Relaxed structures: RbPb2PBr2

Biaxial strain was applied to RbPb2PBr2 in the (0001) plane. Positive strain is tensile. Indices refer to the conventional cell of the ordered crystal (P-6m2). The atoms and the rest of the lattice relaxed, so that the only stress is the imposed one.

RbPb2PBr2 (P-6m2), relaxed in PBE (VASP):
{"group": "P-6m2", "cell": {"a": 4.301, "c": 12.549}, "sites": [["Br", "2i", "2/3", "1/3", 0.3167], ["P", "1a", 0, 0, 0], ["Pb", "2h", "1/3", "2/3", 0.1341], ["Rb", "1d", "1/3", "2/3", 0.5]]}

RbPb2PBr2 (P-6m2), relaxed in PBEsol (GPAW):
{"group": "P-6m2", "cell": {"a": 4.195, "c": 12.332}, "sites": [["Br", "2i", "2/3", "1/3", 0.3167], ["P", "1a", 0, 0, 0], ["Pb", "2h", "1/3", "2/3", 0.1353], ["Rb", "1d", "1/3", "2/3", 0.5]]}

RbPb2PBr2 (P-6m2), relaxed in RPBE (SIESTA):
{"group": "P-6m2", "cell": {"a": 4.397, "c": 12.737}, "sites": [["Br", "2i", "2/3", "1/3", 0.3169], ["P", "1a", 0, 0, 0], ["Pb", "2h", "1/3", "2/3", 0.1342], ["Rb", "1d", "1/3", "2/3", 0.5]]}

RbPb2PBr2 (P-6m2), -2% biaxial strain in the (0001) plane, relaxed in PBE (VASP):
{"group": "P-6m2", "cell": {"a": 4.215, "c": 12.709}, "sites": [["Br", "2i", "2/3", "1/3", 0.3168], ["P", "1a", 0, 0, 0], ["Pb", "2h", "1/3", "2/3", 0.1337], ["Rb", "1d", "1/3", "2/3", 0.5]]}

RbPb2PBr2 (P-6m2), -2% biaxial strain in the (0001) plane, relaxed in PBEsol (GPAW):
{"group": "P-6m2", "cell": {"a": 4.111, "c": 12.508}, "sites": [["Br", "2i", "2/3", "1/3", 0.3168], ["P", "1a", 0, 0, 0], ["Pb", "2h", "1/3", "2/3", 0.1348], ["Rb", "1d", "1/3", "2/3", 0.5]]}

RbPb2PBr2 (P-6m2), -2% biaxial strain in the (0001) plane, relaxed in r2SCAN (VASP):
{"group": "P-6m2", "cell": {"a": 4.168, "c": 12.672}, "sites": [["Br", "2i", "2/3", "1/3", 0.3172], ["P", "1a", 0, 0, 0], ["Pb", "2h", "1/3", "2/3", 0.1338], ["Rb", "1d", "1/3", "2/3", 0.5]]}

RbPb2PBr2 (P-6m2), -2% biaxial strain in the (0001) plane, relaxed in RPBE (SIESTA):
{"group": "P-6m2", "cell": {"a": 4.309, "c": 12.887}, "sites": [["Br", "2i", "2/3", "1/3", 0.3169], ["P", "1a", 0, 0, 0], ["Pb", "2h", "1/3", "2/3", 0.1337], ["Rb", "1d", "1/3", "2/3", 0.5]]}

RbPb2PBr2 (P-6m2), -1% biaxial strain in the (0001) plane, relaxed in PBE (VASP):
{"group": "P-6m2", "cell": {"a": 4.258, "c": 12.629}, "sites": [["Br", "2i", "2/3", "1/3", 0.3168], ["P", "1a", 0, 0, 0], ["Pb", "2h", "1/3", "2/3", 0.1339], ["Rb", "1d", "1/3", "2/3", 0.5]]}

RbPb2PBr2 (P-6m2), -1% biaxial strain in the (0001) plane, relaxed in PBEsol (GPAW):
{"group": "P-6m2", "cell": {"a": 4.153, "c": 12.42}, "sites": [["Br", "2i", "2/3", "1/3", 0.3167], ["P", "1a", 0, 0, 0], ["Pb", "2h", "1/3", "2/3", 0.1351], ["Rb", "1d", "1/3", "2/3", 0.5]]}

RbPb2PBr2 (P-6m2), -1% biaxial strain in the (0001) plane, relaxed in r2SCAN (VASP):
{"group": "P-6m2", "cell": {"a": 4.21, "c": 12.588}, "sites": [["Br", "2i", "2/3", "1/3", 0.3172], ["P", "1a", 0, 0, 0], ["Pb", "2h", "1/3", "2/3", 0.1341], ["Rb", "1d", "1/3", "2/3", 0.5]]}

RbPb2PBr2 (P-6m2), -1% biaxial strain in the (0001) plane, relaxed in RPBE (SIESTA):
{"group": "P-6m2", "cell": {"a": 4.353, "c": 12.814}, "sites": [["Br", "2i", "2/3", "1/3", 0.3169], ["P", "1a", 0, 0, 0], ["Pb", "2h", "1/3", "2/3", 0.1339], ["Rb", "1d", "1/3", "2/3", 0.5]]}

RbPb2PBr2 (P-6m2), +1% biaxial strain in the (0001) plane, relaxed in PBE (VASP):
{"group": "P-6m2", "cell": {"a": 4.344, "c": 12.47}, "sites": [["Br", "2i", "2/3", "1/3", 0.3167], ["P", "1a", 0, 0, 0], ["Pb", "2h", "1/3", "2/3", 0.1344], ["Rb", "1d", "1/3", "2/3", 0.5]]}

RbPb2PBr2 (P-6m2), +1% biaxial strain in the (0001) plane, relaxed in PBEsol (GPAW):
{"group": "P-6m2", "cell": {"a": 4.237, "c": 12.245}, "sites": [["Br", "2i", "2/3", "1/3", 0.3167], ["P", "1a", 0, 0, 0], ["Pb", "2h", "1/3", "2/3", 0.1356], ["Rb", "1d", "1/3", "2/3", 0.5]]}

RbPb2PBr2 (P-6m2), +1% biaxial strain in the (0001) plane, relaxed in r2SCAN (VASP):
{"group": "P-6m2", "cell": {"a": 4.296, "c": 12.419}, "sites": [["Br", "2i", "2/3", "1/3", 0.3172], ["P", "1a", 0, 0, 0], ["Pb", "2h", "1/3", "2/3", 0.1347], ["Rb", "1d", "1/3", "2/3", 0.5]]}

RbPb2PBr2 (P-6m2), +1% biaxial strain in the (0001) plane, relaxed in RPBE (SIESTA):
{"group": "P-6m2", "cell": {"a": 4.441, "c": 12.666}, "sites": [["Br", "2i", "2/3", "1/3", 0.3169], ["P", "1a", 0, 0, 0], ["Pb", "2h", "1/3", "2/3", 0.1344], ["Rb", "1d", "1/3", "2/3", 0.5]]}

RbPb2PBr2 (P-6m2), +2% biaxial strain in the (0001) plane, relaxed in PBE (VASP):
{"group": "P-6m2", "cell": {"a": 4.387, "c": 12.391}, "sites": [["Br", "2i", "2/3", "1/3", 0.3167], ["P", "1a", 0, 0, 0], ["Pb", "2h", "1/3", "2/3", 0.1347], ["Rb", "1d", "1/3", "2/3", 0.5]]}

RbPb2PBr2 (P-6m2), +2% biaxial strain in the (0001) plane, relaxed in PBEsol (GPAW):
{"group": "P-6m2", "cell": {"a": 4.278, "c": 12.156}, "sites": [["Br", "2i", "2/3", "1/3", 0.3166], ["P", "1a", 0, 0, 0], ["Pb", "2h", "1/3", "2/3", 0.1359], ["Rb", "1d", "1/3", "2/3", 0.5]]}

RbPb2PBr2 (P-6m2), +2% biaxial strain in the (0001) plane, relaxed in r2SCAN (VASP):
{"group": "P-6m2", "cell": {"a": 4.338, "c": 12.336}, "sites": [["Br", "2i", "2/3", "1/3", 0.3172], ["P", "1a", 0, 0, 0], ["Pb", "2h", "1/3", "2/3", 0.135], ["Rb", "1d", "1/3", "2/3", 0.5]]}

RbPb2PBr2 (P-6m2), +2% biaxial strain in the (0001) plane, relaxed in RPBE (SIESTA):
{"group": "P-6m2", "cell": {"a": 4.485, "c": 12.595}, "sites": [["Br", "2i", "2/3", "1/3", 0.3169], ["P", "1a", 0, 0, 0], ["Pb", "2h", "1/3", "2/3", 0.1347], ["Rb", "1d", "1/3", "2/3", 0.5]]}

RbPb2PBr2 (P-6m2), +2% biaxial strain in the (0001) plane, other dimensions held, relaxed in PBE (VASP):
{"group": "P-6m2", "cell": {"a": 4.387, "c": 12.549}, "sites": [["Br", "2i", "2/3", "1/3", 0.3161], ["P", "1a", 0, 0, 0], ["Pb", "2h", "1/3", "2/3", 0.1336], ["Rb", "1d", "1/3", "2/3", 0.5]]}

RbPb2PBr2 (P-6m2), +2% biaxial strain in the (0001) plane, other dimensions held, relaxed in PBEsol (GPAW):
{"group": "P-6m2", "cell": {"a": 4.278, "c": 12.332}, "sites": [["Br", "2i", "2/3", "1/3", 0.3159], ["P", "1a", 0, 0, 0], ["Pb", "2h", "1/3", "2/3", 0.1348], ["Rb", "1d", "1/3", "2/3", 0.5]]}

RbPb2PBr2 (P-6m2), +2% biaxial strain in the (0001) plane, other dimensions held, relaxed in r2SCAN (VASP):
{"group": "P-6m2", "cell": {"a": 4.338, "c": 12.504}, "sites": [["Br", "2i", "2/3", "1/3", 0.3166], ["P", "1a", 0, 0, 0], ["Pb", "2h", "1/3", "2/3", 0.1339], ["Rb", "1d", "1/3", "2/3", 0.5]]}

RbPb2PBr2 (P-6m2), +2% biaxial strain in the (0001) plane, other dimensions held, relaxed in RPBE (SIESTA):
{"group": "P-6m2", "cell": {"a": 4.485, "c": 12.737}, "sites": [["Br", "2i", "2/3", "1/3", 0.3164], ["P", "1a", 0, 0, 0], ["Pb", "2h", "1/3", "2/3", 0.1338], ["Rb", "1d", "1/3", "2/3", 0.5]]}
